Relaxed structures: Sr3Ag2Mg2P4

Biaxial strain was applied to Sr3Ag2Mg2P4 in the (10-10) plane. Positive strain is tensile. Indices refer to the conventional cell of the ordered crystal (P-3m1). The atoms and the rest of the lattice relaxed, so that the only stress is the imposed one.

Sr3Ag2Mg2P4 (P-3m1), relaxed in CAM-B3LYP (VASP):
{"group": "P-3m1", "cell": {"a": 4.375, "c": 15.63}, "sites": [["Ag", "2d", "1/3", "2/3", 0.1352], ["Mg", "2d", "1/3", "2/3", 0.5594], ["P", "2d", "1/3", "2/3", 0.393], ["P", "2d", "1/3", "2/3", 0.8649], ["Sr", "1a", 0, 0, 0], ["Sr", "2c", 0, 0, 0.2698]]}

Sr3Ag2Mg2P4 (P-3m1), -2% biaxial strain in the (10-10) plane, relaxed in r2SCAN (our DFT code):
{"group": "C2/m", "cell": {"a": 7.643, "b": 4.277, "c": 15.261, "beta": 90.04}, "sites": [["Ag", "4i", 0.1666, 0.5, 0.8654], ["Mg", "4i", 0.1652, 0.5, 0.4395], ["P", "4i", 0.1637, 0.5, 0.1344], ["P", "4i", 0.166, 0.5, 0.6096], ["Sr", "2a", 0, 0, 0], ["Sr", "4i", 0.0007, 0, 0.2684]]}

Sr3Ag2Mg2P4 (P-3m1), -2% biaxial strain in the (10-10) plane, relaxed in PBEsol (our DFT code):
{"group": "C2/m", "cell": {"a": 7.576, "b": 4.237, "c": 15.088, "beta": 90.05}, "sites": [["Ag", "4i", 0.1665, 0.5, 0.8652], ["Mg", "4i", 0.165, 0.5, 0.4389], ["P", "4i", 0.1638, 0.5, 0.1341], ["P", "4i", 0.166, 0.5, 0.6114], ["Sr", "2a", 0, 0, 0], ["Sr", "4i", 0.0011, 0, 0.2682]]}

Sr3Ag2Mg2P4 (P-3m1), -2% biaxial strain in the (10-10) plane, relaxed in HSE06 (our DFT code):
{"group": "C2/m", "cell": {"a": 7.651, "b": 4.281, "c": 15.245, "beta": 90.02}, "sites": [["Ag", "4i", 0.1672, 0.5, 0.8652], ["Mg", "4i", 0.1653, 0.5, 0.4395], ["P", "4i", 0.1631, 0.5, 0.1345], ["P", "4i", 0.166, 0.5, 0.6096], ["Sr", "2a", 0, 0, 0], ["Sr", "4i", 0.0007, 0, 0.2689]]}

Sr3Ag2Mg2P4 (P-3m1), -2% biaxial strain in the (10-10) plane, relaxed in CAM-B3LYP (VASP):
{"group": "C2/m", "cell": {"a": 7.661, "b": 4.288, "c": 15.312, "beta": 90.01}, "sites": [["Ag", "4i", 0.1673, 0.5, 0.8649], ["Mg", "4i", 0.1656, 0.5, 0.44], ["P", "4i", 0.1629, 0.5, 0.135], ["P", "4i", 0.1661, 0.5, 0.608], ["Sr", "2a", 0, 0, 0], ["Sr", "4i", 0.0005, 0, 0.2696]]}

Sr3Ag2Mg2P4 (P-3m1), -1% biaxial strain in the (10-10) plane, relaxed in r2SCAN (our DFT code):
{"group": "C2/m", "cell": {"a": 7.601, "b": 4.321, "c": 15.417, "beta": 90.01}, "sites": [["Ag", "4i", 0.1667, 0.5, 0.8654], ["Mg", "4i", 0.166, 0.5, 0.4398], ["P", "4i", 0.1651, 0.5, 0.1344], ["P", "4i", 0.1663, 0.5, 0.6091], ["Sr", "2a", 0, 0, 0], ["Sr", "4i", 0.0003, 0, 0.2685]]}

Sr3Ag2Mg2P4 (P-3m1), -1% biaxial strain in the (10-10) plane, relaxed in PBEsol (our DFT code):
{"group": "C2/m", "cell": {"a": 7.532, "b": 4.281, "c": 15.242, "beta": 90.02}, "sites": [["Ag", "4i", 0.1666, 0.5, 0.8652], ["Mg", "4i", 0.1658, 0.5, 0.4392], ["P", "4i", 0.1652, 0.5, 0.1342], ["P", "4i", 0.1663, 0.5, 0.6109], ["Sr", "2a", 0, 0, 0], ["Sr", "4i", 0.0005, 0, 0.2683]]}

Sr3Ag2Mg2P4 (P-3m1), -1% biaxial strain in the (10-10) plane, relaxed in HSE06 (our DFT code):
{"group": "C2/m", "cell": {"a": 7.608, "b": 4.325, "c": 15.401, "beta": 90.01}, "sites": [["Ag", "4i", 0.167, 0.5, 0.8651], ["Mg", "4i", 0.166, 0.5, 0.4398], ["P", "4i", 0.1648, 0.5, 0.1346], ["P", "4i", 0.1663, 0.5, 0.6091], ["Sr", "2a", 0, 0, 0], ["Sr", "4i", 0.0003, 0, 0.269]]}

Sr3Ag2Mg2P4 (P-3m1), -1% biaxial strain in the (10-10) plane, relaxed in CAM-B3LYP (VASP):
{"group": "C2/m", "cell": {"a": 7.619, "b": 4.332, "c": 15.469, "beta": 90.0}, "sites": [["Ag", "4i", 0.167, 0.5, 0.8649], ["Mg", "4i", 0.1661, 0.5, 0.4403], ["P", "4i", 0.1647, 0.5, 0.1351], ["P", "4i", 0.1663, 0.5, 0.6075], ["Sr", "2a", 0, 0, 0], ["Sr", "4i", 0.0002, 0, 0.2697]]}

Sr3Ag2Mg2P4 (P-3m1), +1% biaxial strain in the (10-10) plane, relaxed in r2SCAN (our DFT code):
{"group": "C2/m", "cell": {"a": 7.52, "b": 4.408, "c": 15.729, "beta": 90.01}, "sites": [["Ag", "4i", 0.1666, 0.5, 0.1347], ["Mg", "4i", 0.1674, 0.5, 0.5596], ["P", "4i", 0.167, 0.5, 0.3919], ["P", "4i", 0.1683, 0.5, 0.8654], ["Sr", "2a", 0, 0, 0], ["Sr", "4i", 0.0002, 0, 0.2688]]}

Sr3Ag2Mg2P4 (P-3m1), +1% biaxial strain in the (10-10) plane, relaxed in PBEsol (our DFT code):
{"group": "C2/m", "cell": {"a": 7.448, "b": 4.367, "c": 15.55, "beta": 90.02}, "sites": [["Ag", "4i", 0.1666, 0.5, 0.1349], ["Mg", "4i", 0.1675, 0.5, 0.5602], ["P", "4i", 0.1671, 0.5, 0.3901], ["P", "4i", 0.1682, 0.5, 0.8657], ["Sr", "2a", 0, 0, 0], ["Sr", "4i", 0.0004, 0, 0.2685]]}

Sr3Ag2Mg2P4 (P-3m1), +1% biaxial strain in the (10-10) plane, relaxed in HSE06 (our DFT code):
{"group": "C2/m", "cell": {"a": 7.527, "b": 4.412, "c": 15.712, "beta": 90.0}, "sites": [["Ag", "4i", 0.1663, 0.5, 0.865], ["Mg", "4i", 0.1673, 0.5, 0.4404], ["P", "4i", 0.167, 0.5, 0.6081], ["P", "4i", 0.1686, 0.5, 0.1348], ["Sr", "2a", 0, 0, 0], ["Sr", "4i", 0.0002, 0, 0.7307]]}

Sr3Ag2Mg2P4 (P-3m1), +1% biaxial strain in the (10-10) plane, relaxed in CAM-B3LYP (VASP):
{"group": "C2/m", "cell": {"a": 7.539, "b": 4.419, "c": 15.781, "beta": 90.01}, "sites": [["Ag", "4i", 0.1662, 0.5, 0.8647], ["Mg", "4i", 0.1672, 0.5, 0.4409], ["P", "4i", 0.167, 0.5, 0.6065], ["P", "4i", 0.1688, 0.5, 0.1352], ["Sr", "2a", 0, 0, 0], ["Sr", "4i", 0, 0, 0.73]]}

Sr3Ag2Mg2P4 (P-3m1), +2% biaxial strain in the (10-10) plane, relaxed in r2SCAN (our DFT code):
{"group": "C2/m", "cell": {"a": 7.481, "b": 4.452, "c": 15.884, "beta": 90.0}, "sites": [["Ag", "4i", 0.1663, 0.5, 0.1348], ["Mg", "4i", 0.168, 0.5, 0.5593], ["P", "4i", 0.1675, 0.5, 0.3924], ["P", "4i", 0.1701, 0.5, 0.8654], ["Sr", "2a", 0, 0, 0], ["Sr", "4i", 0.0003, 0, 0.269]]}

Sr3Ag2Mg2P4 (P-3m1), +2% biaxial strain in the (10-10) plane, relaxed in PBEsol (our DFT code):
{"group": "C2/m", "cell": {"a": 7.408, "b": 4.41, "c": 15.704, "beta": 90.02}, "sites": [["Ag", "4i", 0.1665, 0.5, 0.1349], ["Mg", "4i", 0.1683, 0.5, 0.5599], ["P", "4i", 0.1675, 0.5, 0.3906], ["P", "4i", 0.1699, 0.5, 0.8656], ["Sr", "2a", 0, 0, 0], ["Sr", "4i", 0.0006, 0, 0.2687]]}

Sr3Ag2Mg2P4 (P-3m1), +2% biaxial strain in the (10-10) plane, relaxed in HSE06 (our DFT code):
{"group": "C2/m", "cell": {"a": 7.488, "b": 4.456, "c": 15.867, "beta": 90.01}, "sites": [["Ag", "4i", 0.1657, 0.5, 0.8649], ["Mg", "4i", 0.168, 0.5, 0.4407], ["P", "4i", 0.1674, 0.5, 0.6076], ["P", "4i", 0.1707, 0.5, 0.1349], ["Sr", "2a", 0, 0, 0], ["Sr", "4i", 0.0002, 0, 0.7305]]}

Sr3Ag2Mg2P4 (P-3m1), +2% biaxial strain in the (10-10) plane, relaxed in CAM-B3LYP (VASP):
{"group": "C2/m", "cell": {"a": 7.51, "b": 4.463, "c": 15.937, "beta": 90.03}, "sites": [["Ag", "4i", 0.1656, 0.5, 0.8647], ["Mg", "4i", 0.1676, 0.5, 0.4412], ["P", "4i", 0.1673, 0.5, 0.606], ["P", "4i", 0.1708, 0.5, 0.1353], ["Sr", "2a", 0, 0, 0], ["Sr", "4i", 0, 0, 0.2702]]}

Sr3Ag2Mg2P4 (P-3m1), +2% biaxial strain in the (10-10) plane, other dimensions held, relaxed in r2SCAN (our DFT code):
{"group": "C2/m", "cell": {"a": 7.56, "b": 4.452, "c": 15.884, "beta": 90.0}, "sites": [["Ag", "4i", 0.1662, 0.5, 0.1348], ["Mg", "4i", 0.1675, 0.5, 0.5594], ["P", "4i", 0.1672, 0.5, 0.3924], ["P", "4i", 0.169, 0.5, 0.8654], ["Sr", "2a", 0, 0, 0], ["Sr", "4i", 0.0001, 0, 0.2689]]}

Sr3Ag2Mg2P4 (P-3m1), +2% biaxial strain in the (10-10) plane, other dimensions held, relaxed in PBEsol (our DFT code):
{"group": "C2/m", "cell": {"a": 7.489, "b": 4.41, "c": 15.704, "beta": 90.0}, "sites": [["Ag", "4i", 0.1663, 0.5, 0.1349], ["Mg", "4i", 0.1676, 0.5, 0.56], ["P", "4i", 0.1672, 0.5, 0.3907], ["P", "4i", 0.1689, 0.5, 0.8656], ["Sr", "2a", 0, 0, 0], ["Sr", "4i", 0.0003, 0, 0.2686]]}

Sr3Ag2Mg2P4 (P-3m1), +2% biaxial strain in the (10-10) plane, other dimensions held, relaxed in HSE06 (our DFT code):
{"group": "C2/m", "cell": {"a": 7.567, "b": 4.456, "c": 15.867, "beta": 90.0}, "sites": [["Ag", "4i", 0.1658, 0.5, 0.1351], ["Mg", "4i", 0.1675, 0.5, 0.5594], ["P", "4i", 0.1671, 0.5, 0.3925], ["P", "4i", 0.1695, 0.5, 0.8651], ["Sr", "2a", 0, 0, 0], ["Sr", "4i", 0, 0, 0.7305]]}

Sr3Ag2Mg2P4 (P-3m1), +2% biaxial strain in the (10-10) plane, other dimensions held, relaxed in CAM-B3LYP (VASP):
{"group": "C2/m", "cell": {"a": 7.578, "b": 4.463, "c": 15.937, "beta": 90.0}, "sites": [["Ag", "4i", 0.1657, 0.5, 0.1353], ["Mg", "4i", 0.1673, 0.5, 0.5588], ["P", "4i", 0.1671, 0.5, 0.394], ["P", "4i", 0.1697, 0.5, 0.8647], ["Sr", "2a", 0, 0, 0], ["Sr", "4i", 0.0002, 0, 0.7298]]}
